Relaxed structures from a DFT study of a Si dangling bond (backed by three O) near the interface of SiO2 on Si0.75Ge0.25(110) strained to Si

They can include metastable forms and reference structures, such as a clean host or a free molecule. Learned potentials proposed many of the starting structures, and made any amorphous part.

A reaction's end (Ge24H7O73Si128, net moment 1 μB), relaxed in r2SCAN:
232
Lattice="10.8886 0 0 0 11.5491 0 -0.1192 0.8476 31.2664" pbc="T T T"
Si 1.502 0.325 0.627
Si 1.512 4.09 0.553
Si 7.966 6.093 0.635
Si 1.477 7.898 0.643
Si 7.94 2.168 0.661
Si 2.865 6.028 0.697
Si 2.734 9.884 0.707
Si 2.908 2.203 0.782
Si 6.689 4.143 0.844
Si 6.706 8.046 0.837
Si 8.081 9.941 0.804
Si 6.638 0.22 0.855
Si 0.006 0.302 2.509
Si 9.5 2.203 2.474
Si 0.019 4.122 2.457
Si 9.498 6.029 2.465
Ge 0.022 7.953 2.561
Si 9.541 9.924 2.623
Si 4.031 6.052 2.726
Si 3.99 9.909 2.698
Si 5.353 0.249 2.785
Si 4.055 2.185 2.794
Ge 5.408 4.129 2.816
Ge 5.397 8.001 2.794
Si 1.24 0.272 4.544
Si 8.162 2.194 4.476
Si 1.287 4.161 4.49
Si 8.204 6.047 4.495
Si 6.788 0.289 4.62
Ge 2.615 2.201 4.646
Si 2.667 6.05 4.611
Si 1.299 7.946 4.607
Ge 2.644 9.903 4.638
Ge 8.187 9.904 4.604
Si 6.86 4.132 4.664
Si 6.826 7.948 4.671
Si 10.852 0.246 6.511
Ge 9.467 2.171 6.487
Ge -0.02 4.151 6.495
Si 4.081 6.044 6.51
Si 9.497 6.089 6.466
Si -0.026 7.981 6.549
Si 5.457 0.258 6.56
Ge 4.076 2.209 6.592
Si 5.47 4.146 6.558
Si 5.434 7.972 6.57
Si 4.081 9.899 6.564
Si 9.513 9.891 6.582
Ge 8.123 6.062 8.423
Ge 1.345 0.268 8.473
Si 6.789 0.266 8.49
Si 2.701 2.221 8.533
Si 8.124 2.19 8.471
Si 1.334 4.107 8.48
Si 6.773 4.103 8.496
Ge 2.716 6.05 8.477
Si 1.337 7.996 8.476
Si 6.748 8.006 8.525
Si 2.737 9.874 8.502
Si 8.145 9.899 8.498
Si 9.487 2.187 10.395
Si -0.014 4.086 10.408
Si 4.075 6.085 10.432
Ge 9.541 6.062 10.399
Si 0.015 8.018 10.431
Si 9.512 9.9 10.413
Si -0.035 11.82 10.439
Ge 5.404 11.815 10.445
Si 4.01 2.202 10.467
Ge 5.415 4.124 10.461
Si 5.428 7.987 10.479
Si 4.034 9.863 10.47
Si 8.132 2.192 12.323
Si 2.677 2.188 12.397
Si 1.316 4.101 12.351
Si 6.78 4.093 12.416
Ge 2.675 6.064 12.354
Ge 8.133 6.053 12.385
Si 1.306 8.019 12.407
Si 6.743 7.993 12.436
Si 2.705 9.9 12.419
Ge 8.161 9.899 12.385
Si 1.342 11.806 12.361
Si 6.774 11.834 12.4
Si 4.054 2.171 14.307
Ge 9.517 2.216 14.255
Si 5.424 4.072 14.336
Si 0.005 4.151 14.296
Ge 4.099 6.066 14.332
Si 9.526 6.063 14.309
Si 5.416 11.825 14.321
Si -0.03 7.979 14.355
Si 5.424 8.034 14.396
Si 4.028 9.92 14.39
Si 9.485 9.865 14.372
Ge 0.014 11.782 14.351
Si 1.454 4.098 16.152
Ge 8.074 6.055 16.199
Si 2.774 2.167 16.266
Ge 8.196 2.192 16.273
Si 6.736 4.092 16.275
Si 2.727 6.033 16.264
Si 8.078 9.908 16.257
Si 1.348 11.847 16.343
Si 6.752 11.826 16.252
Ge 1.306 7.97 16.363
Si 6.689 8.02 16.392
Si 2.707 9.922 16.379
Si 0.181 4.194 18.066
Si 9.514 5.943 18.054
Si 4.109 2.181 18.219
Si 9.66 2.324 18.181
Si 5.439 4.111 18.25
Si 4.03 5.992 18.205
Si 9.409 9.964 18.167
Si 5.446 11.796 18.207
Si 10.668 7.973 18.253
Si -0.04 11.81 18.272
Si 5.285 7.946 18.371
Si 3.996 9.974 18.384
H 3.185 2.164 19.393
O 8.619 2.755 19.388
O 8.593 5.511 19.358
O 1.036 4.341 19.485
O 8.509 10.079 19.549
O 6.432 11.731 19.526
O 6.382 4.113 19.612
O 3.085 6.006 19.554
O 0.847 11.585 19.642
O 6.09 7.673 19.807
O 3.123 10.278 19.764
Si 7.964 4.134 19.943
Si 1.902 5.343 20.424
Si 0.276 7.928 20.537
Si 7.421 10.854 20.452
Si 1.772 10.652 20.595
O 1 6.546 21.018
O 1.079 9.255 21.017
H 9.839 7.968 21.183
Si 6.097 8.199 21.332
O 6.64 9.723 21.308
O 8.298 4.137 21.498
O 8.099 11.888 21.486
O 2.51 4.507 21.651
O 4.615 8.24 22.001
O 1.972 11.469 21.965
O 6.968 7.224 22.312
O 4.972 4.004 22.548
O 3.142 2.103 22.577
Si 3.379 3.697 22.716
Si 7.735 0.855 22.974
O 6.635 2.034 22.956
Si 8.748 4.619 22.952
O 9.187 6.186 23.017
Si 2.121 0.994 23.163
O 10.006 3.761 23.464
Si 8.092 7.287 23.497
Si 6.101 3.425 23.574
Si 4.44 8.358 23.609
O 9.1 1.303 23.683
O 0.764 1.731 23.652
O 8.41 8.879 23.67
O 7.39 4.379 23.825
O 7.064 11.196 23.783
O 3.184 9.28 23.991
Si 10.248 2.317 24.164
O 2.938 4.07 24.241
O 4.134 6.877 24.212
O 5.806 8.973 24.247
Si 7.228 9.74 24.413
O 2.723 11.791 24.472
H 0.369 9.262 24.847
O 0.796 10.12 24.873
O 5.336 3.285 25.005
Si 2.4 10.288 24.989
O 7.817 6.854 25.056
H 7.484 1.916 25.492
Si 3.895 3.805 25.531
Si 3.604 6.696 25.736
H 7.085 1.369 25.813
O 10.118 2.537 25.775
O 1.998 6.956 25.824
O 7.586 9.926 25.983
O 10.288 7.165 26.119
O 9.076 4.89 26.343
O 3.997 5.231 26.298
Si 8.809 6.485 26.288
O 3.267 2.685 26.494
O 2.899 10.046 26.519
O 4.354 7.832 26.592
Si 0.81 7.05 26.915
Si 9.487 3.448 26.958
Si 6.755 10.867 27.038
Si 4.052 9.242 27.32
O 5.334 10.19 27.314
O 8.14 7.056 27.639
O 8.175 2.815 27.673
O 1.4 1.327 27.795
Si 2.678 2.3 27.935
O 0.895 5.796 27.904
O 1.023 8.341 27.852
O 10.529 3.597 28.19
O 7.504 10.901 28.475
O 9.893 12.051 28.56
O 2.217 3.658 28.699
O 9.708 9.448 28.716
O 3.776 1.51 28.827
Si 0.829 4.482 28.818
O 3.795 8.829 28.87
Si 7.488 3.375 29.024
O 7.413 4.973 28.951
Si 7.434 6.572 29.003
Si 0.387 9.2 29.047
Si 0.568 12.144 28.965
O 5.963 2.864 29.104
O 5.919 7.149 29.085
O 1.141 10.633 29.129
Si 8.966 10.834 29.109
Si 4.821 2.08 29.92
Si 4.756 7.971 29.864
O 8.342 2.932 30.341
O 8.322 7.018 30.297
O 0.69 1.351 30.394
O 0.575 4.865 30.369
O 0.518 8.51 30.501
O 3.806 6.947 30.686
O 8.897 10.92 30.717
O 5.528 0.914 30.788
H 3.564 10.759 30.838
O 4.003 3.056 30.919
O 5.501 9.005 30.859
H 5.597 5.022 30.993

A reaction's end (Ge24H7O73Si128, net moment 1 μB), relaxed in r2SCAN:
232
Lattice="10.8886 0 0 0 11.5491 0 -0.1192 0.8476 31.2664" pbc="T T T"
Si 1.51 4.094 0.548
Si 1.497 0.324 0.622
Si 7.937 2.163 0.649
Si 7.967 6.084 0.635
Si 1.47 7.899 0.648
Si 2.864 6.033 0.687
Si 2.729 9.883 0.705
Si 2.904 2.203 0.776
Si 6.686 4.138 0.841
Si 6.71 8.04 0.839
Si 8.078 9.937 0.805
Si 6.635 0.216 0.853
Si 0.006 0.302 2.507
Si 9.498 2.202 2.466
Si 0.019 4.121 2.456
Si 9.497 6.026 2.465
Ge 0.019 7.951 2.567
Si 9.541 9.924 2.622
Si 4.03 6.049 2.719
Si 3.989 9.907 2.695
Si 5.35 0.248 2.783
Si 4.05 2.182 2.79
Ge 5.405 4.125 2.813
Ge 5.396 7.997 2.793
Si 1.239 0.27 4.543
Si 8.161 2.193 4.471
Si 1.286 4.159 4.49
Si 8.202 6.044 4.494
Si 6.786 0.289 4.618
Ge 2.614 2.199 4.646
Si 2.667 6.047 4.607
Si 1.299 7.944 4.609
Ge 2.644 9.902 4.636
Ge 8.186 9.903 4.603
Si 6.858 4.129 4.661
Si 6.825 7.946 4.67
Si 10.851 0.245 6.51
Ge 9.466 2.169 6.483
Ge -0.02 4.15 6.494
Si 4.08 6.042 6.507
Si 9.496 6.087 6.466
Si 10.862 7.979 6.55
Si 5.457 0.257 6.56
Ge 4.075 2.207 6.592
Si 5.469 4.144 6.557
Si 5.433 7.971 6.57
Si 4.08 9.898 6.563
Si 9.512 9.889 6.581
Ge 8.123 6.061 8.424
Ge 1.344 0.267 8.472
Si 6.789 0.265 8.49
Si 2.701 2.22 8.533
Si 8.124 2.189 8.47
Si 1.334 4.106 8.48
Si 6.773 4.101 8.495
Ge 2.716 6.049 8.476
Si 1.337 7.995 8.477
Si 6.748 8.005 8.525
Si 2.737 9.874 8.501
Si 8.145 9.898 8.498
Si 9.488 2.187 10.395
Si -0.013 4.086 10.409
Si 4.075 6.084 10.432
Ge 9.541 6.061 10.4
Si 0.016 8.018 10.432
Si 9.512 9.899 10.414
Si -0.035 11.819 10.439
Ge 5.404 11.815 10.446
Si 4.011 2.201 10.468
Ge 5.416 4.124 10.462
Si 5.428 7.986 10.479
Si 4.034 9.862 10.47
Si 8.132 2.192 12.324
Si 2.678 2.188 12.398
Si 1.317 4.101 12.352
Si 6.781 4.094 12.417
Ge 2.676 6.064 12.355
Ge 8.134 6.053 12.386
Si 1.307 8.019 12.409
Si 6.743 7.992 12.437
Si 2.706 9.9 12.42
Ge 8.161 9.899 12.387
Si 1.342 11.806 12.362
Si 6.775 11.834 12.402
Si 4.055 2.172 14.308
Ge 9.518 2.217 14.257
Si 5.425 4.072 14.337
Si 0.007 4.152 14.298
Ge 4.099 6.066 14.334
Si 9.528 6.064 14.31
Si 5.417 11.825 14.323
Si -0.029 7.98 14.357
Si 5.425 8.034 14.397
Si 4.03 9.92 14.392
Si 9.485 9.866 14.375
Ge 0.015 11.782 14.352
Si 1.455 4.099 16.156
Ge 8.077 6.056 16.201
Si 2.776 2.168 16.268
Ge 8.199 2.194 16.275
Si 6.738 4.093 16.276
Si 2.728 6.034 16.268
Si 8.079 9.909 16.262
Si 1.349 11.848 16.344
Si 6.754 11.827 16.255
Ge 1.307 7.972 16.366
Si 6.691 8.021 16.393
Si 2.709 9.923 16.381
Si 0.184 4.196 18.071
Si 9.517 5.944 18.057
Si 4.111 2.182 18.221
Si 9.662 2.327 18.186
Si 4.032 5.993 18.21
Si 9.409 9.966 18.173
Si 5.45 11.799 18.212
Si 5.441 4.111 18.25
Si 10.669 7.975 18.257
Si -0.039 11.812 18.273
Si 5.288 7.947 18.372
Si 4 9.976 18.386
H 3.186 2.166 19.395
O 8.622 2.757 19.393
O 8.594 5.513 19.36
O 1.04 4.342 19.491
O 6.436 11.738 19.531
O 6.383 4.112 19.614
O 3.092 6.001 19.562
O 8.513 10.087 19.557
O 0.851 11.585 19.642
O 6.096 7.677 19.806
O 3.126 10.279 19.765
Si 7.965 4.136 19.946
Si 1.906 5.343 20.432
Si 0.28 7.929 20.54
Si 7.423 10.86 20.46
Si 1.775 10.653 20.595
O 1.005 6.548 21.022
O 1.082 9.256 21.018
H 9.843 7.968 21.187
Si 6.101 8.201 21.332
O 6.638 9.728 21.311
O 8.295 4.143 21.502
O 8.098 11.891 21.5
O 2.51 4.507 21.663
O 4.618 8.235 22
O 1.976 11.472 21.964
O 6.977 7.23 22.311
O 3.142 2.104 22.59
O 4.97 4.005 22.566
Si 3.378 3.698 22.73
Si 7.731 0.858 22.989
O 6.639 2.043 22.963
Si 8.743 4.625 22.956
O 9.191 6.19 23.022
Si 2.116 0.994 23.166
O 9.992 3.755 23.469
Si 8.097 7.294 23.498
O 0.756 1.732 23.644
Si 6.104 3.43 23.589
Si 4.441 8.357 23.607
O 9.095 1.289 23.711
O 8.41 8.888 23.671
O 7.381 4.401 23.827
O 7.047 11.204 23.796
O 3.185 9.28 23.985
Si 10.244 2.314 24.17
O 4.135 6.877 24.215
O 5.807 8.971 24.244
O 2.939 4.071 24.255
Si 7.224 9.744 24.416
O 2.707 11.786 24.476
H 0.358 9.246 24.843
O 0.784 10.106 24.852
O 5.339 3.279 25.022
Si 2.386 10.278 24.982
O 7.823 6.864 25.058
H 7.408 1.993 25.527
Si 3.896 3.807 25.546
Si 3.615 6.702 25.744
O 10.138 2.538 25.782
O 2.01 6.963 25.838
O 7.578 9.941 25.983
O 10.295 7.16 26.118
O 9.074 4.887 26.337
O 4.007 5.237 26.307
Si 8.814 6.484 26.286
O 3.264 2.69 26.508
O 2.872 10.027 26.514
H 6.634 12.258 26.521
O 4.372 7.844 26.589
Si 0.814 7.043 26.921
Si 9.479 3.444 26.952
Si 6.756 10.885 27.029
O 5.307 10.252 27.25
Si 4.06 9.262 27.303
O 8.158 2.804 27.65
O 8.148 7.05 27.641
O 1.388 1.318 27.793
Si 2.665 2.292 27.942
O 0.893 5.775 27.892
O 1.018 8.322 27.874
O 10.502 3.594 28.202
O 7.49 10.89 28.468
O 9.878 12.04 28.554
O 2.197 3.642 28.712
O 9.695 9.438 28.714
O 3.761 1.499 28.835
Si 0.812 4.473 28.821
O 7.399 4.963 28.935
O 3.825 8.857 28.858
Si 7.474 3.365 29.008
Si 7.434 6.562 28.999
Si 0.553 12.135 28.963
O 5.95 2.851 29.088
O 5.924 7.15 29.083
Si 0.372 9.192 29.055
O 1.126 10.626 29.13
Si 8.95 10.824 29.104
Si 4.813 2.073 29.918
Si 4.763 7.981 29.856
O 8.328 2.922 30.326
O 8.323 6.999 30.297
O 0.675 1.344 30.392
O 0.562 4.87 30.37
O 0.497 8.512 30.514
O 3.797 6.963 30.67
O 8.884 10.914 30.712
O 5.525 0.909 30.786
H 3.559 10.753 30.835
O 4.003 3.055 30.917
O 5.509 9.005 30.86
H 5.594 5.025 30.989

A reaction's end (Ge24H7O73Si128, net moment 1 μB), relaxed in r2SCAN:
232
Lattice="10.8886 0 0 0 11.5491 0 -0.1192 0.8476 31.2664" pbc="T T T"
Si 1.51 4.096 0.545
Si 1.499 0.322 0.619
Si 7.938 2.158 0.629
Si 7.968 6.078 0.628
Si 2.868 6.031 0.693
Si 1.478 7.899 0.657
Si 2.735 9.883 0.706
Si 6.638 0.212 0.843
Si 2.904 2.203 0.771
Si 6.688 4.132 0.834
Si 6.714 8.036 0.834
Si 8.084 9.933 0.808
Si 0.007 0.3 2.503
Si 9.498 2.199 2.453
Si 0.02 4.118 2.453
Si 9.498 6.024 2.46
Ge 0.019 7.95 2.568
Si 9.541 9.922 2.628
Si 4.036 6.046 2.721
Si 3.995 9.905 2.694
Si 5.355 0.247 2.776
Si 4.051 2.18 2.785
Ge 5.409 4.12 2.809
Ge 5.402 7.996 2.79
Si 1.241 0.269 4.539
Si 8.164 2.192 4.463
Si 1.288 4.157 4.486
Si 8.204 6.042 4.491
Si 6.788 0.288 4.615
Ge 2.617 2.197 4.642
Si 2.67 6.045 4.606
Si 1.301 7.942 4.609
Ge 2.647 9.9 4.633
Ge 8.187 9.902 4.607
Si 6.861 4.127 4.658
Si 6.827 7.944 4.669
Si 10.853 0.244 6.507
Ge 9.469 2.168 6.478
Ge -0.018 4.149 6.491
Si 4.082 6.041 6.507
Si 9.499 6.086 6.463
Si -0.024 7.978 6.549
Si 5.458 0.257 6.557
Ge 4.077 2.207 6.589
Si 5.472 4.143 6.554
Si 5.435 7.97 6.568
Si 4.082 9.897 6.56
Si 9.514 9.889 6.582
Ge 8.124 6.061 8.421
Ge 1.346 0.267 8.469
Si 6.791 0.265 8.487
Si 2.703 2.22 8.53
Si 8.126 2.189 8.464
Si 1.335 4.106 8.478
Si 6.775 4.101 8.492
Ge 2.718 6.049 8.475
Si 1.338 7.994 8.477
Si 6.749 8.004 8.522
Si 2.738 9.873 8.499
Si 8.146 9.897 8.498
Si 9.489 2.187 10.391
Si -0.012 4.086 10.407
Si 4.076 6.084 10.432
Ge 9.543 6.061 10.397
Si 0.017 8.018 10.431
Si 9.513 9.899 10.415
Si -0.034 11.819 10.436
Ge 5.406 11.815 10.443
Si 4.012 2.201 10.465
Ge 5.417 4.124 10.459
Si 5.43 7.986 10.477
Si 4.036 9.862 10.468
Si 8.133 2.192 12.32
Si 2.679 2.188 12.395
Si 1.318 4.102 12.35
Si 6.782 4.095 12.414
Ge 2.677 6.064 12.355
Ge 8.135 6.053 12.384
Si 1.307 8.019 12.408
Si 6.744 7.992 12.435
Si 2.707 9.9 12.416
Ge 8.162 9.899 12.389
Si 1.343 11.805 12.358
Si 6.776 11.834 12.4
Si 4.056 2.173 14.305
Ge 9.52 2.218 14.251
Si 5.425 4.074 14.335
Si 0.008 4.153 14.296
Ge 4.098 6.067 14.337
Si 9.528 6.064 14.309
Ge 0.015 11.782 14.347
Si 5.418 11.826 14.321
Si -0.028 7.981 14.357
Si 5.426 8.034 14.396
Si 4.03 9.92 14.388
Si 9.484 9.866 14.379
Si 1.456 4.101 16.155
Ge 8.077 6.056 16.2
Si 2.776 2.17 16.263
Ge 8.201 2.194 16.269
Si 6.74 4.092 16.273
Si 2.728 6.037 16.273
Si 8.077 9.909 16.267
Si 6.755 11.829 16.253
Si 1.351 11.85 16.336
Ge 1.304 7.974 16.368
Si 6.689 8.019 16.393
Si 2.709 9.924 16.377
Si 0.185 4.196 18.07
Si 9.515 5.944 18.057
Si 4.11 2.183 18.217
Si 9.664 2.326 18.178
Si 5.443 4.11 18.246
Si 4.033 5.99 18.215
Si 9.407 9.974 18.179
Si 5.451 11.802 18.21
Si 10.663 7.977 18.259
Si -0.036 11.813 18.261
Si 5.285 7.949 18.373
Si 4.002 9.978 18.379
H 3.186 2.168 19.391
O 8.62 2.752 19.384
O 8.593 5.508 19.36
O 1.039 4.339 19.49
O 6.435 11.745 19.532
O 6.382 4.108 19.611
O 3.102 5.985 19.574
O 8.528 10.119 19.574
O 0.853 11.583 19.63
O 6.095 7.692 19.808
O 3.13 10.281 19.76
Si 7.965 4.129 19.941
Si 1.907 5.334 20.437
Si 0.282 7.926 20.54
Si 7.424 10.882 20.47
Si 1.776 10.652 20.584
O 1.009 6.546 21.02
O 1.088 9.254 21.011
H 9.848 7.968 21.192
Si 6.101 8.216 21.334
O 6.645 9.741 21.315
O 8.294 4.127 21.497
O 8.077 11.926 21.516
O 2.496 4.492 21.672
O 1.971 11.476 21.95
O 4.62 8.251 22.006
O 6.973 7.237 22.308
O 3.131 2.097 22.626
O 4.959 4.003 22.575
Si 3.367 3.694 22.746
Si 8.743 4.631 22.945
Si 7.709 0.867 23.013
O 6.603 2.036 23.033
O 9.188 6.195 23.003
Si 2.081 0.989 23.159
O 9.994 3.773 23.47
Si 8.097 7.294 23.492
O 0.714 1.731 23.606
Si 6.093 3.453 23.609
Si 4.444 8.363 23.614
O 8.416 8.884 23.675
O 9.045 1.33 23.762
O 7.385 4.407 23.818
O 7.066 11.188 23.806
O 3.191 9.291 23.994
Si 10.228 2.333 24.174
O 4.131 6.883 24.219
O 2.94 4.082 24.27
O 5.813 8.967 24.253
Si 7.233 9.733 24.431
O 2.611 11.771 24.485
H 0.364 9.15 24.879
O 0.764 10.022 24.886
O 7.823 6.858 25.05
Si 2.358 10.254 24.997
O 5.359 3.353 25.058
H 4.708 12.171 25.182
H 5.35 0.794 25.515
Si 3.895 3.834 25.566
Si 3.605 6.721 25.747
O 10.151 2.556 25.785
O 2 6.986 25.83
O 7.588 9.913 26.001
O 10.289 7.173 26.12
O 9.077 4.895 26.338
O 3.979 5.261 26.332
Si 8.811 6.489 26.284
O 3.264 2.705 26.516
O 2.884 10.048 26.523
O 4.368 7.862 26.585
Si 0.809 7.045 26.92
Si 9.473 3.45 26.953
Si 6.78 10.882 27.052
Si 4.064 9.273 27.315
O 5.33 10.241 27.298
O 8.137 2.799 27.614
O 8.137 7.053 27.636
O 1.382 1.318 27.785
Si 2.657 2.292 27.942
O 0.888 5.762 27.871
O 1.026 8.312 27.884
O 10.479 3.596 28.218
O 7.494 10.859 28.51
O 9.88 12.032 28.558
O 2.182 3.637 28.718
O 9.708 9.429 28.725
O 3.748 1.493 28.836
Si 0.801 4.473 28.821
O 7.391 4.956 28.915
O 3.813 8.85 28.864
Si 7.462 3.356 28.981
Si 7.426 6.555 28.991
Si 0.557 12.132 28.96
O 5.938 2.846 29.07
O 5.916 7.143 29.082
Si 0.385 9.187 29.061
O 1.135 10.624 29.128
Si 8.965 10.813 29.122
Si 4.809 2.067 29.911
Si 4.759 7.977 29.857
O 8.315 2.913 30.301
O 8.319 6.985 30.289
O 0.68 1.342 30.388
O 0.561 4.885 30.368
O 0.51 8.51 30.521
O 3.798 6.959 30.675
O 8.916 10.908 30.731
O 5.525 0.906 30.778
H 3.563 10.749 30.834
O 4.004 3.052 30.913
O 5.509 9.001 30.858
H 5.594 5.024 30.984

A reaction's end (Ge24H7O73Si128, net moment 1 μB), relaxed in r2SCAN:
232
Lattice="10.8886 0 0 0 11.5491 0 -0.1192 0.8476 31.2664" pbc="T T T"
Si 1.513 4.1 0.544
Si 1.496 0.325 0.617
Si 7.938 2.163 0.631
Si 7.97 6.081 0.631
Si 2.868 6.038 0.684
Si 1.472 7.903 0.657
Si 2.732 9.886 0.704
Si 6.639 0.216 0.847
Si 2.903 2.205 0.769
Si 6.688 4.136 0.835
Si 6.715 8.039 0.84
Si 8.082 9.936 0.806
Si 0.008 0.305 2.504
Si 9.499 2.204 2.453
Si 0.022 4.122 2.453
Si 9.499 6.027 2.463
Ge 0.02 7.953 2.571
Si 9.543 9.926 2.623
Si 4.034 6.049 2.715
Si 3.993 9.908 2.693
Si 5.354 0.25 2.778
Si 4.049 2.183 2.785
Ge 5.407 4.123 2.809
Ge 5.399 7.998 2.792
Si 1.241 0.272 4.54
Si 8.164 2.195 4.463
Si 1.288 4.16 4.488
Si 8.204 6.045 4.492
Si 6.788 0.291 4.615
Ge 2.617 2.2 4.643
Si 2.67 6.048 4.603
Si 1.302 7.945 4.61
Ge 2.647 9.903 4.634
Ge 8.187 9.905 4.603
Si 6.86 4.13 4.657
Si 6.827 7.947 4.67
Si 10.853 0.246 6.508
Ge 9.468 2.171 6.478
Ge -0.018 4.151 6.492
Si 4.082 6.043 6.505
Si 9.498 6.088 6.464
Si -0.024 7.98 6.55
Si 5.459 0.259 6.557
Ge 4.077 2.209 6.59
Si 5.472 4.145 6.554
Si 5.435 7.972 6.569
Si 4.083 9.9 6.561
Si 9.514 9.891 6.58
Ge 8.125 6.063 8.422
Ge 1.346 0.268 8.47
Si 6.791 0.267 8.488
Si 2.703 2.221 8.531
Si 8.126 2.191 8.466
Si 1.335 4.108 8.479
Si 6.775 4.103 8.492
Ge 2.718 6.051 8.474
Si 1.338 7.996 8.477
Si 6.75 8.006 8.523
Si 2.739 9.875 8.499
Si 8.146 9.899 8.497
Si 9.489 2.188 10.392
Si -0.012 4.087 10.408
Si 4.077 6.086 10.431
Ge 9.543 6.063 10.399
Si 0.018 8.019 10.432
Si 9.513 9.9 10.414
Si -0.034 11.82 10.437
Ge 5.406 11.816 10.444
Si 4.012 2.203 10.466
Ge 5.417 4.125 10.459
Si 5.43 7.987 10.478
Si 4.036 9.864 10.468
Si 8.133 2.193 12.322
Si 2.679 2.188 12.396
Si 1.319 4.103 12.351
Si 6.782 4.095 12.414
Ge 2.677 6.065 12.355
Ge 8.135 6.054 12.386
Si 1.308 8.02 12.409
Si 6.744 7.993 12.436
Si 2.708 9.901 12.418
Ge 8.162 9.899 12.388
Si 1.344 11.806 12.359
Si 6.776 11.835 12.401
Si 4.056 2.173 14.306
Ge 9.52 2.218 14.254
Si 5.425 4.074 14.334
Si 0.008 4.153 14.298
Ge 4.099 6.067 14.336
Si 9.529 6.064 14.311
Ge 0.016 11.782 14.349
Si 5.418 11.826 14.322
Si -0.028 7.981 14.357
Si 5.426 8.034 14.396
Si 4.031 9.921 14.39
Si 9.485 9.866 14.378
Si 1.456 4.101 16.157
Ge 8.078 6.055 16.202
Si 2.776 2.169 16.264
Ge 8.201 2.194 16.273
Si 6.739 4.092 16.272
Si 2.728 6.036 16.272
Si 8.078 9.909 16.265
Si 1.352 11.85 16.338
Si 6.755 11.828 16.255
Ge 1.306 7.974 16.368
Si 6.69 8.019 16.392
Si 2.711 9.924 16.379
Si 0.187 4.195 18.073
Si 9.517 5.942 18.06
Si 4.111 2.181 18.218
Si 9.664 2.327 18.183
Si 5.441 4.109 18.244
Si 4.033 5.99 18.214
Si 9.409 9.971 18.175
Si 5.452 11.8 18.212
Si 10.666 7.976 18.258
Si -0.036 11.812 18.265
Si 5.287 7.947 18.373
Si 4.003 9.977 18.383
H 3.186 2.168 19.392
O 8.625 2.754 19.393
O 8.596 5.509 19.365
O 1.041 4.338 19.494
O 6.439 11.744 19.532
O 6.383 4.108 19.607
O 3.102 5.986 19.573
O 8.527 10.109 19.568
O 0.853 11.583 19.633
O 6.099 7.685 19.806
O 3.13 10.278 19.762
Si 7.963 4.131 19.944
Si 1.908 5.336 20.439
Si 0.281 7.926 20.54
Si 7.427 10.875 20.466
Si 1.776 10.651 20.587
O 1.009 6.547 21.021
O 1.085 9.254 21.013
H 9.846 7.967 21.19
Si 6.105 8.209 21.332
O 6.646 9.735 21.31
O 8.277 4.133 21.504
O 8.09 11.914 21.511
O 2.499 4.501 21.677
O 4.623 8.242 22.001
O 1.973 11.473 21.954
O 6.979 7.233 22.307
O 3.125 2.1 22.618
O 4.959 4.001 22.581
Si 3.366 3.695 22.749
Si 7.712 0.859 23.004
O 6.612 2.034 23.01
Si 8.734 4.624 22.952
O 9.187 6.187 23.012
Si 2.083 0.989 23.162
O 9.984 3.758 23.466
Si 8.1 7.294 23.494
O 0.713 1.724 23.611
Si 6.093 3.437 23.608
Si 4.445 8.359 23.609
O 8.418 8.885 23.672
O 9.043 1.313 23.769
O 7.379 4.397 23.832
O 7.047 11.184 23.788
O 3.197 9.293 23.985
Si 10.224 2.322 24.176
O 4.131 6.881 24.217
O 5.817 8.955 24.247
O 2.941 4.075 24.276
Si 7.23 9.733 24.422
O 2.623 11.777 24.488
H 0.361 9.164 24.865
O 0.767 10.033 24.857
Si 2.362 10.256 24.987
O 5.352 3.3 25.053
O 7.829 6.863 25.054
H 4.958 12.093 25.092
Si 3.901 3.819 25.566
O 10.146 2.551 25.786
Si 3.621 6.715 25.751
O 2.016 6.978 25.845
O 7.581 9.937 25.986
O 10.3 7.174 26.119
O 9.087 4.897 26.337
O 4.007 5.252 26.322
Si 8.821 6.492 26.285
H 6.703 0.727 26.547
O 3.265 2.698 26.523
O 2.863 10.026 26.517
O 4.384 7.862 26.584
Si 0.817 7.043 26.926
Si 9.476 3.451 26.954
Si 6.771 10.897 27.028
O 5.305 10.29 27.231
Si 4.07 9.282 27.297
O 8.137 2.81 27.616
O 8.15 7.053 27.639
O 1.379 1.315 27.791
Si 2.656 2.287 27.949
O 0.888 5.757 27.875
O 1.026 8.306 27.897
O 10.482 3.591 28.218
O 7.485 10.861 28.479
O 9.871 12.03 28.552
O 2.182 3.633 28.724
O 9.698 9.428 28.717
O 3.747 1.49 28.843
Si 0.801 4.47 28.824
O 7.387 4.962 28.92
O 3.842 8.878 28.853
Si 7.461 3.363 28.983
Si 7.433 6.561 28.994
Si 0.546 12.13 28.961
O 5.938 2.847 29.07
O 5.926 7.155 29.081
Si 0.373 9.187 29.064
O 1.124 10.623 29.131
Si 8.948 10.81 29.107
Si 4.81 2.069 29.914
Si 4.767 7.992 29.852
O 8.315 2.918 30.302
O 8.324 6.988 30.293
O 0.667 1.341 30.39
O 0.558 4.883 30.37
O 0.493 8.516 30.528
O 3.793 6.977 30.661
O 8.892 10.905 30.715
O 5.528 0.909 30.779
H 3.56 10.75 30.833
O 4.007 3.055 30.915
O 5.514 9.008 30.862
H 5.593 5.031 30.985
